Relaxed structures: amorphous SiO2/HfO2 with an oxide layer of 50% In and 50% Mg

Each slab has the added oxide between SiO2 below and HfO2 above. Learned potentials melted, quenched and relaxed it. DFT then relaxed only its middle, for up to 12 steps.

A slab (Hf24In4Mg4O106Si24), relaxed in r2SCAN:
162
Lattice="10.5 0 0 0 10.5 0 0 0 29" pbc="T T F"
O 7.487 4.775 5.453
O 4.785 4.361 5.562
O 6.222 2.207 5.725
O 2.153 3.563 5.922
O 9.976 4.324 5.887
O 9.567 6.902 5.918
Si 6.265 3.812 6.011
O 1.538 8.068 6.138
O 0.274 1.742 6.212
Si 8.825 5.439 6.216
O 9.984 9.557 6.307
O 6.051 10.086 6.285
O 8.296 1.01 6.379
Si 3.409 4.463 6.445
Si 0.625 3.317 6.457
O 2.889 5.972 6.467
O 4.306 8.141 6.542
Si 6.728 1.001 6.709
Si 10.488 8.053 6.656
Si 9.77 0.587 6.8
Si 2.859 7.511 6.907
Si 5.507 8.925 7.288
O 6.395 3.799 7.632
O 8.242 5.737 7.703
O 6.797 7.999 7.726
O 0.604 3.731 8.011
O 3.838 4.085 7.979
O 6.477 1.127 8.337
O 0.049 7.833 8.308
O 9.853 0.628 8.407
Si 7.15 6.618 8.52
O 2.609 7.785 8.491
Si 5.287 4.387 8.641
O 4.895 9.647 8.607
O 5.663 5.964 8.707
Si 1.294 8.379 9.198
O 1.384 9.988 9.36
Si 5.76 0.205 9.46
Si 0.683 3.612 9.63
Si 0.272 0.61 9.747
O 0.958 2.051 9.945
O 5.702 3.652 10.017
O 7.675 6.888 10.017
O 1.833 4.516 10.292
O 9.805 4.102 10.422
O 6.839 9.934 10.422
O 4.698 0.853 10.494
O 1.243 7.798 10.681
O 10.045 0.278 11.159
O 3.576 8.99 11.278
Si 5.382 4.096 11.532
O 3.838 4.247 11.608
Si 7.308 6.593 11.553
Si 4.078 0.004 11.742
Si 2.361 4.962 11.799
O 6.123 5.526 11.839
Si 2.417 7.975 11.766
Si 9.774 4.791 11.897
O 3.033 6.499 12.015
Si 6.794 9.589 12.007
O 0.635 5.67 12.128
O 8.63 5.935 12.208
O 6.743 7.953 12.276
O 9.535 8.454 12.268
Si 9.54 10.027 12.53
O 3.015 0.792 12.555
O 5.905 2.99 12.615
O 5.37 10.004 12.687
O 7.953 10.39 12.777
O 9.527 3.78 13.116
O 2.14 4.14 13.245
O 1.807 8.521 13.168
In 0.075 7.254 13.52
Mg 1.787 0.011 13.693
Mg 4.797 7.817 13.91
O 10.37 10.431 13.88
Si 5.779 2.968 14.222
O 4.755 4.198 14.746
O 5.324 1.607 14.911
O 7.155 3.615 14.873
Hf 2.714 4.848 14.904
O 3.261 6.709 14.895
Hf 9.233 4.132 15.029
O 0.459 5.539 14.982
O 6.193 7.225 15.162
O 4.117 9.077 15.242
O 9.521 7.898 15.267
O 2.362 1.065 15.359
O 9.994 2.43 15.543
Mg 10.212 9.689 15.767
Hf 6.223 5.296 15.86
O 8.231 5.755 15.895
Hf 4.223 0.331 15.979
O 1.257 8.182 16.215
In 7.706 8.023 16.314
Hf 1.125 2.085 16.467
O 2.212 3.841 16.567
Hf 0.01 6.609 16.728
Hf 3.135 7.811 16.679
O 8.446 9.905 16.843
O 4.566 6.04 16.992
O 0.349 0.402 17.335
O 9.937 4.532 17.288
O 2.903 9.858 17.419
O 5.529 10.441 17.441
O 6.491 4.552 17.695
O 1.75 6.421 17.961
O 9.343 7.523 18.054
O 6.547 7.648 18.412
Hf 9.026 0.264 18.509
O 1.897 2.176 18.5
O 8.753 2.185 18.632
In 1.946 4.318 18.673
Hf 5.41 5.881 18.773
O 4.048 7.801 18.794
Hf 1.94 0.261 18.913
Hf 8.885 4.11 18.901
Hf 5.397 9.381 19.03
O 7.404 9.904 19.635
O 0.149 4.76 19.726
O 3.648 5.193 19.659
O 7.451 5.479 19.742
Mg 2.485 7.071 19.728
In 8.244 7.559 19.712
O 0.159 10.169 19.711
O 3.756 10.365 19.779
O 1.998 3.535 21.334
O 5.5 3.532 21.332
O 8.995 3.534 21.331
O 2.002 8.785 21.338
O 5.495 8.784 21.332
O 8.997 8.783 21.334
O 1.997 0.813 21.53
O 5.495 0.812 21.531
O 8.997 0.81 21.528
O 1.998 6.063 21.528
O 5.498 6.061 21.526
O 8.998 6.062 21.529
Hf 3.747 4.949 21.815
Hf 7.247 4.949 21.815
Hf 0.247 4.95 21.816
Hf 0.247 10.2 21.819
Hf 3.746 10.198 21.82
Hf 7.245 10.199 21.816
Hf 1.997 2.286 22.919
Hf 5.497 2.286 22.919
Hf 8.996 2.287 22.916
Hf 1.999 7.534 22.92
Hf 5.498 7.535 22.916
Hf 8.998 7.535 22.919
O 0.246 1.141 23.343
O 3.745 1.139 23.345
O 7.247 1.14 23.341
O 0.244 3.582 23.29
O 3.748 3.581 23.29
O 7.247 3.583 23.293
O 0.248 6.389 23.343
O 3.749 6.388 23.341
O 7.248 6.39 23.34
O 0.246 8.831 23.294
O 3.75 8.83 23.296
O 7.245 8.832 23.291

A slab (Hf24In4Mg4O106Si24), relaxed in r2SCAN:
162
Lattice="10.5 0 0 0 10.5 0 0 0 29" pbc="T T F"
O 8.751 1.072 5.493
O 0.899 1.515 5.61
O 9.747 3.645 5.701
O 7.981 8.925 5.771
O 6.188 0.344 5.971
O 3.649 1.097 6.025
O 9.071 6.394 5.977
Si 9.928 2.061 6.081
Si 7.746 10.481 6.21
O 7.373 4.471 6.35
Si 8.949 4.845 6.482
Si 2.13 1.106 6.609
Si 8.864 7.868 6.652
O 10.311 8.581 6.731
Si 5.07 1.144 6.823
O 5.533 2.681 6.99
O 1.906 10.106 7.185
Si 6.373 3.944 7.5
O 9.815 1.931 7.71
O 2.064 2.247 7.742
O 8.029 0.079 7.816
O 5.334 5.141 7.841
Si 0.784 9.171 7.868
O 9.45 4.824 8.039
O 8.181 7.773 8.137
O 4.922 0.519 8.323
Si 9.256 0.728 8.649
O 1.421 7.861 8.554
O 7.304 3.575 8.794
O 10.433 10.126 8.88
O 3.167 4.187 8.99
Si 4.35 5.271 9.11
Si 2.384 2.801 9.205
O 3.718 6.763 9.189
Si 8.47 4.568 9.287
O 7.777 5.912 9.795
Si 2.325 7.283 9.774
Si 8.372 7.418 9.779
Si 4.624 0.88 9.888
O 3.316 1.844 10.061
O 1.066 3.153 10.063
O 8.865 0.989 10.153
O 9.04 3.631 10.437
O 5.232 4.994 10.421
O 1.53 6.036 10.432
O 9.789 7.226 10.623
O 5.667 1.858 10.671
Mg 7.575 2.208 10.844
O 7.508 8.383 10.765
O 4.244 10.108 10.768
O 2.633 8.175 11.043
O 1.543 10.497 11.076
Si 10.484 3.415 11.225
Si 0.37 6.33 11.516
Mg 10.296 0.373 11.639
Si 2.812 9.708 11.554
Si 5.608 5.558 11.878
O 10.47 4.842 11.995
O 5.565 7.194 12.06
O 10.283 2.23 12.208
O 7.039 4.99 12.327
Si 6.877 8.203 12.282
In 4.378 2.539 12.351
O 7.696 1.592 12.623
O 4.447 4.779 12.788
O 0.793 6.969 12.932
O 2.495 2.244 13.004
O 6.628 9.649 13.01
O 3.073 9.762 13.129
O 7.763 7.406 13.391
Si 6.726 0.75 13.583
O 9.943 10.364 13.574
O 5.217 1.286 13.685
Mg 9.306 1.94 13.861
Hf 7.614 5.3 14.261
O 3.139 7.009 14.326
Si 1.468 7.016 14.416
Si 2.069 2.412 14.535
O 6.088 4.048 14.706
O 0.516 2.589 14.828
Hf 4.296 5.234 14.82
In 3.838 9.003 14.766
O 8.634 3.713 14.889
O 0.944 8.471 14.927
Si 10.293 9.626 14.939
O 7.469 1.112 15.023
O 3.006 3.693 15.065
O 5.809 6.51 15.354
In 7.284 8.175 15.396
O 1.244 5.878 15.526
O 8.597 6.438 15.633
O 5.665 9.448 15.661
O 2.624 1.426 15.777
O 8.938 9.296 15.841
O 0.332 0.129 16.117
Hf 7.051 2.863 16.142
Mg 10.097 3.35 16.317
O 4.687 4.462 16.745
O 3.35 9.453 16.732
O 5.493 1.907 16.946
Hf 3.559 2.822 17.004
O 8.681 2.186 17.138
O 7.203 4.729 17.405
O 3.528 6.627 17.434
Hf 5.138 10.439 17.388
Hf 1.862 0.165 17.526
Hf 9.119 0.274 17.455
O 10.223 4.731 17.612
Hf 1.558 5.748 17.578
Hf 5.578 6.031 17.595
Hf 8.822 6.069 17.595
O 0.04 7.324 17.637
O 7.058 7.525 17.553
O 2.189 3.887 17.844
O 7.095 10.309 17.997
O 3.465 1.149 18.257
O 0.235 0.83 18.495
O 1.815 9.179 18.957
O 5.145 9.202 19.032
O 9.025 9.366 19.054
In 3.502 7.899 19.172
Hf 7.134 8.579 19.285
Hf 0.116 8.162 19.418
O 1.7 6.575 19.535
O 5.381 6.569 19.504
O 8.738 6.862 19.546
O 0.049 4.739 21.175
O 3.541 4.731 21.172
O 7.043 4.732 21.17
O 0.042 9.988 21.17
O 3.543 9.983 21.168
O 7.047 9.982 21.169
O 0.045 2.016 21.361
O 3.544 2.009 21.365
O 7.046 2.008 21.364
O 0.046 7.264 21.364
O 3.544 7.258 21.367
O 7.046 7.258 21.365
Hf 1.792 0.897 21.65
Hf 5.294 0.895 21.652
Hf 8.796 0.896 21.654
Hf 1.794 6.145 21.659
Hf 5.294 6.145 21.656
Hf 8.796 6.147 21.654
Hf 0.045 3.482 22.756
Hf 3.544 3.48 22.756
Hf 7.045 3.48 22.754
Hf 0.046 8.734 22.754
Hf 3.546 8.731 22.753
Hf 7.046 8.731 22.753
O 1.795 4.775 23.135
O 5.293 4.773 23.128
O 8.792 4.774 23.126
O 1.793 10.026 23.123
O 5.294 10.024 23.125
O 8.793 10.024 23.129
O 1.793 2.332 23.18
O 5.295 2.332 23.178
O 8.797 2.333 23.182
O 1.795 7.585 23.183
O 5.295 7.583 23.179
O 8.796 7.583 23.181

A slab (Hf24In4Mg4O106Si24), relaxed in r2SCAN:
162
Lattice="10.5 0 0 0 10.5 0 0 0 29" pbc="T T F"
O 8.5 3.417 5.111
O 6.526 1.433 5.63
Si 7.221 2.867 6.031
O 3.839 0.305 6.199
O 5.876 3.805 6.244
Si 9.366 3.855 6.501
Si 5.399 0.698 6.596
O 0.466 3.497 6.721
O 9.153 5.465 6.653
O 6.089 9.77 6.864
O 1.533 9.385 7.051
Si 2.679 0.043 7.347
O 3.312 3.668 7.344
O 8.234 2.994 7.383
O 7.688 7.738 7.441
O 1.906 1.447 7.579
Si 1.785 3.06 7.646
Si 4.943 3.433 7.555
O 5.182 1.82 7.786
Si 8.811 6.591 7.774
O 10.291 7.312 7.966
Si 6.584 8.789 8.031
Si 1.046 8.331 8.229
O 5.672 4.279 8.734
O 2.461 7.602 8.673
O 5.242 8.067 8.654
O 3.459 9.999 8.693
O 8.081 5.749 8.972
O 1.367 3.552 9.142
O 7.314 9.8 9.08
Si 3.756 8.474 9.225
O 0.505 9.265 9.443
Si 6.992 4.717 9.659
O 7.859 3.537 10.338
Si 1.781 4.228 10.558
O 3.083 5.145 10.572
Si 7.765 10.09 10.56
O 8.448 1.028 10.65
O 0.407 5.125 10.787
O 3.73 8.527 10.868
O 8.762 8.848 10.882
Si 10.364 8.967 10.867
O 6.394 5.526 11.042
Si 8.107 2.393 11.473
O 0.518 7.646 11.5
O 6.511 9.976 11.559
O 1.847 3.146 11.776
O 0.185 10.228 11.798
Mg 4.232 5.717 11.922
Si 0.009 6.157 11.92
O 8.886 6.22 11.976
Si 7.333 6.138 12.282
O 6.789 2.232 12.357
O 9.383 2.639 12.487
O 6.602 7.562 12.518
Si 3.416 8.638 12.475
Si 6.279 9.101 12.88
O 3.192 7.159 13.038
O 2.302 9.671 13.106
O 0.726 5.834 13.338
O 4.714 9.261 13.251
Si 0.705 10.028 13.29
In 1.988 4.096 13.54
O 4.134 4.538 13.495
O 7.165 5.255 13.635
O 0.365 0.916 14.024
Si 9.894 2.248 13.993
O 7.063 9.8 14.121
In 6.871 1.462 14.222
O 0.058 8.817 14.174
Mg 1.702 7.193 14.449
O 0.329 3.42 14.616
O 5.277 2.42 14.941
Si 4.684 3.891 14.882
O 8.659 2.039 15.007
Si 7.066 5.727 15.207
O 6.711 7.304 15.219
O 3.145 3.614 15.524
O 5.663 4.954 15.712
O 1.967 8.655 15.882
In 3.397 10.027 15.9
Mg 10.412 4.721 16.02
O 8.454 5.479 16.041
O 1.475 5.965 15.994
O 2.106 1.128 16.14
Hf 6.906 9.025 16.171
O 8.664 9.965 16.235
O 5.36 10.329 16.165
Hf 0.022 9.117 16.25
Si 2.533 2.595 16.656
O 1.288 3.328 17.388
O 9.938 7.751 17.494
O 3.698 2.196 17.771
O 6.923 7.411 17.803
O 6.933 1.964 17.939
Hf 2.01 5.982 17.898
O 3.691 7.287 17.851
In 8.681 0.733 18.036
O 3.672 4.788 18.009
O 0.215 10.269 17.955
O 10.428 5.189 18.056
O 6.881 9.919 18.08
O 3.507 10.08 18.102
O 6.982 4.844 18.166
Hf 8.645 6.089 18.256
Hf 5.289 0.806 18.357
Hf 5.275 6.043 18.39
Mg 1.874 0.693 18.574
O 9.119 2.419 19.137
O 1.601 7.528 19.226
Hf 0.234 3.594 19.438
Hf 7.122 3.354 19.473
Hf 3.444 8.601 19.481
Hf 10.473 8.755 19.502
Hf 3.53 3.418 19.555
Hf 7.003 8.609 19.6
O 1.788 2.277 19.72
O 8.758 7.479 19.743
O 5.259 2.261 19.779
O 5.27 7.478 19.82
O 1.878 4.864 19.905
O 8.771 10.031 19.916
O 5.255 4.782 20.007
O 8.775 4.763 19.974
O 1.752 9.884 20.047
O 5.273 10.028 19.986
O 0.038 3.618 21.634
O 3.536 3.61 21.636
O 7.032 3.614 21.638
O 0.036 8.867 21.635
O 3.537 8.862 21.627
O 7.037 8.866 21.631
O 0.038 0.894 21.821
O 3.538 0.889 21.829
O 7.039 0.893 21.824
O 0.036 6.144 21.832
O 3.536 6.136 21.823
O 7.038 6.14 21.826
Hf 1.784 5.025 22.118
Hf 5.287 5.021 22.117
Hf 8.787 5.028 22.119
Hf 1.787 10.276 22.113
Hf 5.288 10.275 22.113
Hf 8.788 10.277 22.114
Hf 0.039 2.361 23.216
Hf 3.537 2.359 23.22
Hf 7.038 2.359 23.219
Hf 0.038 7.614 23.22
Hf 3.538 7.609 23.21
Hf 7.038 7.612 23.214
O 1.786 1.211 23.642
O 5.29 1.212 23.641
O 8.788 1.211 23.642
O 1.783 3.653 23.592
O 5.283 3.654 23.596
O 8.789 3.653 23.589
O 1.789 6.463 23.643
O 5.287 6.463 23.637
O 8.785 6.464 23.648
O 1.789 8.905 23.586
O 5.286 8.904 23.585
O 8.787 8.906 23.587

A slab (Hf24In4Mg4O106Si24), relaxed in r2SCAN:
162
Lattice="10.5 0 0 0 10.5 0 0 0 28" pbc="T T F"
O 1.021 2.878 5.093
O 8.848 3.365 5.073
O 9.662 0.844 5.223
O 8.934 8.699 5.22
O 3.728 3.622 5.258
O 1.872 5.429 5.279
O 8.555 5.945 5.302
O 5.6 1.878 5.561
Si 10.038 2.383 5.612
O 6.349 4.383 5.554
Si 2.183 3.877 5.688
Si 7.954 4.515 5.819
O 3.03 7.819 5.907
Si 5.149 3.364 6.006
Si 9.135 7.288 6.021
Si 8.817 10.15 5.955
O 4.617 9.996 6.075
O 7.244 10.468 6.072
Si 1.817 6.752 6.235
O 0.26 7.228 6.199
Si 5.798 0.552 6.451
Si 4.233 8.568 6.742
O 5.679 7.827 6.937
O 10.024 2.492 7.24
O 2.139 3.711 7.309
O 8.171 4.303 7.434
O 8.223 7.359 7.38
O 9.385 9.998 7.456
O 4.959 3.397 7.634
O 2.187 6.271 7.746
O 5.723 0.973 8.033
Si 6.803 7.678 8.106
Si 9.48 3.697 8.182
O 0.044 4.913 8.285
Si 1.66 4.864 8.341
O 3.749 8.803 8.256
O 1.15 9.013 8.253
O 6.433 6.185 8.732
Si 10.202 9.527 8.737
Si 5.293 2.389 8.813
O 6.726 8.803 9.241
Si 2.471 8.723 9.287
O 10.486 0.464 9.525
O 3.855 2.144 9.588
O 9.256 2.898 9.56
O 6.295 3.432 9.648
O 7.915 0.562 9.839
O 2.34 4.445 9.793
O 9.247 8.737 9.819
Si 6.664 5.055 9.861
Si 9.312 1.39 10.146
O 2.199 7.421 10.123
Si 7.833 9.486 10.191
O 8.196 5.174 10.371
O 2.737 9.904 10.428
Si 3.046 3.128 10.591
O 5.702 5.636 11.059
Mg 1.768 5.958 11.155
O 1.813 2.666 11.539
O 4.237 3.562 11.59
O 9.401 1.475 11.727
O 0.039 5.528 11.713
Si 8.987 5.293 11.806
O 7.448 9.35 11.796
O 4.948 10.445 11.791
Si 3.372 9.996 11.912
Si 4.676 5.032 12.101
O 3.246 5.718 12.442
O 8.561 3.962 12.732
O 8.187 6.445 12.685
Si 6.291 10.263 12.678
O 2.581 0.632 12.826
O 3.343 8.683 12.847
O 6.926 1.203 12.985
Si 1.836 2.062 13.078
Hf 8.663 2.005 13.453
O 5.359 4.908 13.602
In 8.434 8.3 13.705
O 0.002 8.57 13.661
O 0.367 1.732 13.779
Mg 1.817 7.948 13.784
O 6.1 9.314 13.978
O 2.56 3.013 14.168
In 7.354 5.108 14.255
In 3.416 4.805 14.482
Mg 4.274 8.908 14.648
In 0.413 10.319 14.689
O 8.698 10.443 14.735
O 7.813 3.176 15.035
O 2.644 6.656 14.974
O 7.727 6.959 15.177
O 2.386 9.538 15.216
O 0.734 0.455 16.632
O 3.95 4.827 16.629
O 6.671 5.081 16.693
O 4.199 8.417 16.701
Hf 8.07 10.26 16.718
O 9.333 8.486 16.768
O 8.96 1.588 16.92
O 9.175 4.965 16.916
Hf 7.911 3.338 17.04
Hf 2.844 6.726 16.95
O 3.465 1.466 17.066
O 6.38 0.741 17.168
Hf 7.952 6.793 17.168
Hf 2.547 10.116 17.182
Mg 2.705 3.359 17.351
O 6.916 8.653 17.355
O 1.533 5.407 17.53
O 1.642 8.174 17.553
O 1.032 3.02 18.188
Hf 10.456 1.381 18.336
Hf 5.01 1.523 18.343
O 6.356 3.145 18.331
Hf 5.311 4.907 18.27
Hf 10.448 4.771 18.431
Hf 5.293 8.312 18.411
Hf 10.442 8.649 18.427
O 6.491 6.593 18.658
O 3.959 6.669 18.755
O 9.439 6.759 18.809
O 4.164 10.106 18.822
O 9.058 10.212 18.763
O 9.097 3.2 18.881
O 3.93 3.32 18.9
O 1.252 10.3 18.863
O 5.102 1.456 20.523
O 10.35 1.454 20.503
O 10.35 4.948 20.507
O 5.1 4.955 20.522
O 5.103 8.45 20.521
O 10.35 8.454 20.505
O 7.821 1.45 20.707
O 2.574 1.452 20.71
O 2.576 4.949 20.713
O 7.821 4.951 20.7
O 7.822 8.45 20.697
O 2.577 8.454 20.712
Hf 3.692 3.2 21.008
Hf 8.939 3.201 20.985
Hf 3.693 6.702 21.005
Hf 8.941 6.7 20.985
Hf 3.691 10.203 21.005
Hf 8.939 10.2 20.984
Hf 6.357 1.449 22.104
Hf 1.098 1.45 22.093
Hf 1.102 4.948 22.095
Hf 6.358 4.95 22.102
Hf 6.359 8.448 22.1
Hf 1.101 8.451 22.093
O 2.249 3.198 22.529
O 5.063 3.204 22.482
O 7.506 3.201 22.518
O 10.307 3.2 22.46
O 2.248 6.7 22.522
O 5.062 6.702 22.481
O 7.506 6.7 22.516
O 10.309 6.701 22.459
O 2.247 10.201 22.526
O 5.062 10.203 22.477
O 7.505 10.194 22.518
O 10.306 10.206 22.459

A slab (Hf24In4Mg4O106Si24), relaxed in r2SCAN:
162
Lattice="10.5 0 0 0 10.5 0 0 0 28" pbc="T T F"
O 0.058 4.29 5.008
O 0.013 8.662 5
O 9.067 2.102 5.116
O 8.322 10.027 5.079
O 1.52 6.485 5.251
O 8.272 7.332 5.274
O 2.578 8.879 5.34
O 6.614 1.457 5.397
O 2.605 4.09 5.373
O 8.034 4.657 5.47
Si 9.034 8.709 5.649
Si 9.26 3.594 5.677
Si 1.323 4.971 5.747
Si 1.286 8.006 5.728
Si 8.101 0.973 5.753
O 4.821 10.1 5.763
O 4.25 2.17 5.857
O 4.728 7.453 5.894
O 4.949 4.838 6.195
Si 3.943 8.838 6.19
Si 5.319 1.043 6.253
Si 3.852 3.66 6.285
Si 8.076 6.075 6.277
Si 5.199 6.271 6.9
O 6.773 6.34 7.161
O 9.481 3.463 7.294
O 1.049 8.034 7.341
O 9.126 8.83 7.274
O 8.233 0.871 7.375
O 1.112 4.947 7.376
O 9.29 6.03 7.359
O 5.707 0.946 7.843
O 3.523 3.583 7.845
O 3.565 8.89 7.769
Si 10.117 4.784 7.998
O 4.507 6.543 8.347
Si 10.39 8.672 8.277
Si 7.152 0.854 8.594
O 1.491 1.993 8.622
O 0.251 10.168 8.816
Si 3.862 7.862 8.993
Si 2.658 3.078 9.101
O 7.394 2.192 9.475
Si 0.677 0.992 9.618
O 10.03 4.715 9.598
O 10.331 7.75 9.591
O 7.416 10.099 9.643
O 2.476 7.741 9.804
O 2.019 4.316 9.909
O 5.06 8.249 10.007
O 9.862 1.72 10.255
O 3.592 2.422 10.255
O 4.422 0.103 10.634
Si 1.102 7.639 10.627
Si 8.396 2.232 10.747
Si 0.711 4.739 10.735
O 1.741 0.661 10.801
Si 3.275 1.116 11.147
O 0.972 6.205 11.321
Si 4.806 9.175 11.294
Si 7.612 9.998 11.257
O 8.102 3.446 11.729
O 7.834 1.024 11.793
O 0.886 8.755 11.781
O 8.815 9.125 11.856
O 0.32 3.829 11.98
O 6.296 9.413 12.038
O 3.669 8.603 12.215
O 3.382 1.112 12.766
Si 10.112 8.83 12.8
Hf 7.489 2.687 13.513
O 5.514 2.681 13.609
Si 0.426 3.491 13.572
O 10.069 7.401 13.574
O 1.97 3.124 13.838
In 3.004 9.711 13.792
O 9.732 2.425 13.891
O 10.441 9.883 13.996
Mg 6.732 9.554 14.236
Hf 3.723 2.4 14.491
O 7.581 4.435 14.462
O 0.16 4.798 14.553
In 8.892 6.054 14.63
O 4.898 9.082 14.553
O 7.586 0.881 14.746
O 7.868 8.08 14.911
O 2.382 8.107 15.021
Mg 9.724 0.919 15.16
Mg 0.427 8.248 15.2
O 2.916 0.743 15.317
O 5.717 6.396 15.777
Hf 4.24 7.781 15.866
O 3.078 3.598 16.144
O 5.319 2.329 16.308
In 1.444 4.906 16.27
In 6.679 4.488 16.435
O 0.367 6.758 16.62
O 0.429 1.878 16.662
O 8.249 5.901 16.725
Hf 7.133 7.703 16.708
O 6.287 9.644 16.683
Hf 6.935 1.095 16.774
O 0.666 9.445 16.786
O 7.993 2.867 16.901
O 3.052 6.346 16.866
Hf 1.899 0.622 17.105
O 3.394 9.275 17.282
O 8.848 0.509 17.374
Hf 1.858 7.841 17.651
Hf 4.049 3.164 17.832
O 0.058 4.394 17.765
O 5.43 7.698 18.006
O 8.601 8.073 17.967
Hf 9.559 2.692 18.132
O 5.575 4.437 18.228
O 3.214 1.457 18.405
Hf 9.526 6.122 18.467
Hf 9.813 9.616 18.492
Hf 5.027 9.611 18.559
O 6.236 0.77 18.713
Mg 4.285 6.057 18.669
O 0.971 0.231 18.934
O 2.928 4.418 18.913
O 0.394 7.857 19.03
O 8.292 4.506 19.136
O 2.929 7.376 19.279
O 8.724 1.848 19.837
O 0.683 2.536 20.016
O 3.754 10.037 20.084
O 0.433 5.644 20.173
O 8.726 6.776 20.266
O 8.898 9.607 20.322
O 5.309 5.99 20.383
O 6.214 9.364 20.464
Hf 1.817 4.159 20.628
Hf 6.801 4.472 20.649
Hf 7.243 0.71 20.731
Hf 2.103 0.814 20.663
O 6.106 2.55 20.804
Hf 1.709 7.421 20.885
O 1.251 9.389 21
O 3.13 2.71 21.155
Hf 7.381 7.893 21.411
Hf 9.801 2.395 21.574
O 2.745 5.616 21.634
O 8.434 3.89 21.695
Hf 9.589 5.703 21.791
Hf 4.589 9.53 21.867
Hf 9.974 9.674 22.032
O 7.311 5.966 22.098
O 3.292 7.943 22.093
O 0.621 0.945 22.184
O 8.623 0.851 22.239
Hf 4.716 2.3 22.237
O 0.397 4.083 22.217
Hf 4.599 6.203 22.197
O 0.172 7.363 22.277
O 3.394 0.592 22.396
O 5.907 0.611 22.357
O 5.678 7.916 22.63
O 5.046 4.25 22.712
O 8.44 8.651 22.804

A slab (Hf24In4Mg4O106Si24), relaxed in r2SCAN:
162
Lattice="10.5 0 0 0 10.5 0 0 0 28" pbc="T T F"
O 4.976 3.59 5.211
O 7.311 4.863 5.263
O 5.118 6.359 5.271
O 6.064 8.851 5.323
O 5.819 0.955 5.412
O 8.28 0.032 5.544
O 8.697 2.614 5.517
O 0.345 1.408 5.59
O 3.318 1.573 5.689
Si 5.746 4.946 5.727
O 3.46 8.271 5.926
Si 6.719 10.214 5.948
Si 4.845 2.131 5.963
O 9.864 5.05 6.021
Si 5.002 7.804 6.001
Si 9.296 1.217 6.093
Si 8.514 4.124 6.075
Si 1.825 1.175 6.267
O 1.703 10.051 6.273
O 1.164 7.209 6.478
Si 2.095 8.552 6.753
Si 0.31 5.913 7.052
O 5.679 4.941 7.36
O 5.481 2.404 7.473
O 1.847 2.175 7.555
O 7.958 3.794 7.571
O 5.318 7.782 7.601
O 6.62 9.999 7.585
O 9.252 0.925 7.723
O 1.253 4.799 7.785
Si 6.4 3.652 8.044
O 9.771 6.56 8.078
O 2.117 8.838 8.352
Si 1.799 3.466 8.534
Si 5.643 9.071 8.534
O 8.858 8.914 8.752
O 4.357 10.012 8.852
O 3.32 3.861 9.005
Si 8.982 0.077 9.067
Si 9.202 7.439 9.313
Si 2.949 9.603 9.51
O 6.548 3.266 9.606
O 7.767 0.834 9.821
O 0.989 2.824 9.814
O 5.234 5.659 9.851
O 6.048 8.422 9.937
O 10.273 0.33 10.026
O 2.306 0.478 10.001
O 7.818 6.743 10.089
Si 3.776 4.881 10.201
Si 0.987 1.311 10.443
Si 6.161 6.858 10.411
O 2.61 5.891 10.472
Si 7.405 2.262 10.602
O 10.191 7.565 10.569
O 3.13 8.542 10.749
O 8.718 3.065 11.124
Mg 1.395 6.899 11.446
O 4.031 3.935 11.529
O 6.472 1.823 11.821
O 5.357 7.064 11.9
Mg 8.911 7.234 12.032
O 1.083 1.412 12.052
Si 3.957 8.022 12.066
O 7.604 5.912 12.608
O 0.036 6.075 12.663
O 4.587 9.374 12.708
In 8.977 4.168 12.812
O 2.88 7.294 12.995
Si 3.732 3.699 13.075
O 7.193 9.784 13.389
Si 1.009 2.115 13.499
O 2.171 3.34 13.523
O 4.521 2.402 13.658
In 6.617 1.797 13.789
O 10.06 2.665 13.826
O 4.269 5.005 13.924
Si 5.705 9.334 13.866
Hf 6.215 5.812 13.971
O 9.269 7.883 13.963
O 7.088 3.854 14.13
Si 10.23 6.547 14.204
O 1.491 0.979 14.649
O 5.736 7.855 14.585
O 9.506 5.199 14.732
Mg 3.003 6.35 14.817
O 5.222 0.066 14.855
In 8.596 9.669 14.915
O 1.022 7.06 15.043
In 3.503 1.375 15.076
O 7.597 1.131 15.536
Mg 8.097 4.28 15.729
O 7.039 5.977 15.83
O 4.426 6.37 16.434
O 4.862 1.952 16.613
O 7.368 9.123 16.584
O 9.965 9.53 16.551
O 2.283 2.355 16.696
O 2.156 5.563 16.691
O 10.22 2.283 16.837
O 2.005 9.224 16.811
Hf 6.114 0.374 16.917
Hf 6.05 7.469 16.864
Hf 0.992 0.552 17.018
O 4.859 9.229 16.957
O 10.184 5.708 17.104
Hf 1.02 7.39 17.099
Hf 1.016 3.971 17.26
O 7.919 3.905 17.684
Hf 3.69 5.691 18.229
Hf 8.775 9.213 18.23
O 7.694 0.565 18.274
Hf 8.895 2.21 18.319
Hf 3.742 2.32 18.306
O 7.685 7.331 18.265
Hf 3.461 9.236 18.338
O 2.452 0.562 18.445
Hf 8.74 5.642 18.387
O 2.454 7.389 18.52
O 10.239 0.448 18.712
O 2.389 3.968 18.658
O 4.916 4.016 18.729
O 10.213 7.711 18.694
O 5 0.55 18.774
O 5.028 7.348 18.752
O 10.184 3.908 18.859
O 3.819 2.237 20.416
O 9.07 2.233 20.416
O 3.821 5.73 20.411
O 9.069 5.735 20.411
O 3.819 9.246 20.408
O 9.067 9.245 20.407
O 1.094 2.235 20.615
O 6.345 2.232 20.605
O 1.091 5.732 20.608
O 6.343 5.728 20.612
O 1.092 9.236 20.605
O 6.341 9.231 20.608
Hf 5.226 0.482 20.897
Hf 10.476 0.485 20.9
Hf 5.226 3.978 20.902
Hf 10.478 3.981 20.903
Hf 5.232 7.48 20.898
Hf 10.479 7.485 20.895
Hf 2.563 2.233 22.002
Hf 7.809 2.229 21.998
Hf 2.564 5.732 21.994
Hf 7.814 5.729 21.997
Hf 2.563 9.237 21.992
Hf 7.814 9.233 21.994
O 1.41 0.482 22.426
O 3.852 0.485 22.371
O 6.659 0.482 22.423
O 9.101 0.481 22.372
O 1.413 3.986 22.429
O 3.854 3.984 22.375
O 6.662 3.977 22.427
O 9.102 3.984 22.371
O 1.417 7.484 22.417
O 3.856 7.486 22.364
O 6.667 7.48 22.423
O 9.106 7.486 22.364
